Relaxed point defects in TaNiB2 (Pnma)

Each is one defect in a periodic cell, named by the atoms that it adds and removes. Nearby atoms may have rearranged, and its site needn't be the most stable one. Unless it was free, the lattice is the bulk crystal's, which may come from another functional.

One interstitial H atom (B32HNi16Ta16), relaxed in r2SCAN with the lattice free:
65
Lattice="6.0056 6.2211 0.0018 6.0031 0 -8.135 -24.0173 0 16.2663" pbc="T T T"
B 7.958 5.449 -5.439
Ta 3.788 0.782 -5.154
B 4.544 2.336 -3.463
B 4.54 5.449 -3.463
Ni -0.009 0.783 -3.135
Ni 5.996 3.895 -3.134
Ta 2.183 2.338 -3.009
B 4.024 3.885 -2.724
B 1.024 0.787 -1.381
B 1.008 3.896 -1.379
Ta -0.802 2.338 -1.089
Ta 5.231 5.449 -1.085
Ni -3.009 0.823 -0.961
Ni 2.997 3.855 -0.959
H 3.196 5.449 -0.927
B 1.536 2.339 -0.624
B 1.47 5.449 -0.613
B -1.548 0.792 0.619
B -1.57 3.891 0.606
Ni -3.016 2.334 0.938
Ni 2.981 5.449 0.94
Ta -5.229 0.783 1.072
Ta 0.777 3.895 1.074
B -1.041 2.339 1.362
B -1.048 5.449 1.361
B -4.046 2.336 2.688
B -4.045 5.449 2.686
Ta -8.222 0.786 2.975
Ta -2.217 3.892 2.977
Ni -6.02 2.341 3.115
Ni -0.02 5.449 3.117
B -4.57 0.782 3.44
B -4.57 3.894 3.437
B -7.465 2.341 4.67
B -7.469 5.449 4.672
Ni -12.024 0.779 4.999
Ni -6.018 3.898 5.001
Ta -9.826 2.339 5.124
Ta -3.825 5.449 5.113
B -7.985 0.793 5.409
B -7.992 3.892 5.423
B -11.001 0.781 6.754
B -10.985 3.89 6.752
Ta -12.811 2.339 7.044
Ta -6.845 5.449 7.044
Ni -15.023 0.794 7.179
Ni -9.017 3.883 7.181
B -10.472 2.338 7.51
B -10.453 5.449 7.509
B -13.578 0.786 8.739
B -13.556 3.885 8.752
Ni -15.024 2.344 9.071
Ni -9.019 5.449 9.063
Ta -17.216 0.787 9.202
Ta -11.21 3.891 9.204
B -13.049 2.338 9.495
B -13.048 5.449 9.492
B -16.055 2.341 10.821
Ta -14.223 3.895 11.115
Ni -18.028 2.337 11.248
Ni -12.022 5.449 11.247
B -16.579 0.784 11.571
B -16.579 3.895 11.573
Ta -15.822 5.449 13.269
B -20.001 0.785 13.556
